Relaxed structures: I41/amd Mo2N(100) on Fm-3m Au(100)

1 cell of Mo2N(100) on 4 of Au(100), with [010] along [001]; the film is strained by +3.9% and −3.4% in the plane and −0.4% along its normal. The learned potential PET-MAD placed the film on the substrate, for up to three pairs of terminations. DFT then relaxed up to 6 Å on each side of the interface, with the rest of the substrate held and the rest of the film rigid, and the same atoms of each slab alone.

The interface (24 Au, 24 Mo and 12 N atoms), relaxed in r2SCAN+rVV10:
60
Lattice="2.9074 2.9074 0 -5.8147 5.8147 0 0 0 38.4" pbc="T T F"
Au -1.451 4.355 7.578
Au 1.456 4.355 7.578
Au -4.358 7.262 7.578
Au -1.451 7.262 7.578
Au 0.001 2.9 9.614
Au -2.906 5.807 9.614
Au 0.001 5.807 9.614
Au -2.906 8.715 9.614
Au -1.447 1.457 11.682
Au -4.354 4.364 11.682
Au -1.447 4.364 11.682
Au -4.354 7.271 11.682
Au -0.008 0.018 13.704
Au -2.872 2.883 13.726
Au -0.019 2.937 13.726
Au -2.884 5.802 13.704
Au 1.4 1.515 15.654
Au -4.291 4.3 15.655
Au -1.497 1.505 15.87
Au -1.393 4.309 15.87
Au -5.757 5.764 17.6
Au -2.948 5.863 17.6
Au 0.094 2.82 18.057
Au -2.983 2.989 18.058
Mo -1.565 1.571 20.005
Mo -1.322 4.236 20.006
N -0.069 0.076 20.108
Mo -4.391 4.395 20.142
N -2.819 5.73 20.109
Mo -4.312 7.226 20.142
N -1.496 1.502 22.081
Mo 0.117 2.796 22.137
Mo -3.005 3.011 22.138
N -1.392 4.305 22.082
Mo -5.801 5.806 22.165
Mo -2.901 5.815 22.165
Mo -1.43 1.436 24.256
Mo 1.338 1.575 24.254
Mo -4.226 4.232 24.256
Mo -1.459 4.371 24.257
N -5.721 5.728 24.295
N -2.982 5.895 24.292
Mo 0.117 2.798 26.336
Mo 2.887 2.927 26.339
Mo -3 3.007 26.334
Mo -2.867 5.784 26.334
N -1.51 1.518 26.411
N -1.378 4.289 26.416
N -5.731 5.737 28.432
N -2.972 5.883 28.429
Mo -1.453 1.461 28.55
Mo 1.314 1.599 28.458
Mo -4.199 4.202 28.465
Mo -1.437 4.34 28.555
Mo -5.713 5.714 30.419
Mo -2.98 5.895 30.419
Mo -2.838 2.84 30.487
Mo -0.041 2.948 30.485
N -1.336 1.336 30.789
N -1.545 4.452 30.791

The strained slab of I41/amd Mo2N(100) alone (24 Mo and 12 N atoms), relaxed in r2SCAN+rVV10:
36
Lattice="2.9074 2.9074 0 -5.8147 5.8147 0 0 0 24" pbc="T T F"
N -0.089 0.094 6.591
N -2.778 5.691 6.591
Mo -1.572 1.576 6.815
Mo -1.296 4.209 6.815
Mo -4.391 4.396 6.851
Mo -4.291 7.204 6.851
N -1.484 1.488 8.812
N -1.385 4.297 8.812
Mo -5.79 5.794 8.794
Mo -2.893 5.807 8.794
Mo 0.142 2.77 8.895
Mo -3.011 3.016 8.896
N -5.733 5.738 10.925
N -2.951 5.863 10.922
Mo -1.431 1.439 10.975
Mo 1.361 1.551 10.971
Mo -4.23 4.235 10.972
Mo -1.438 4.347 10.976
Mo 0.128 2.787 13.025
Mo 2.897 2.916 13.028
Mo -2.99 2.996 13.023
Mo -2.857 5.774 13.023
N -1.5 1.507 13.1
N -1.368 4.278 13.104
Mo 1.324 1.589 15.146
N -5.721 5.727 15.121
N -2.962 5.872 15.117
Mo -1.443 1.45 15.239
Mo -4.188 4.191 15.154
Mo -1.427 4.33 15.244
Mo -5.703 5.704 17.108
Mo -2.97 5.884 17.107
Mo -2.828 2.829 17.176
Mo -0.031 2.937 17.174
N -1.325 1.325 17.478
N -1.535 4.442 17.48
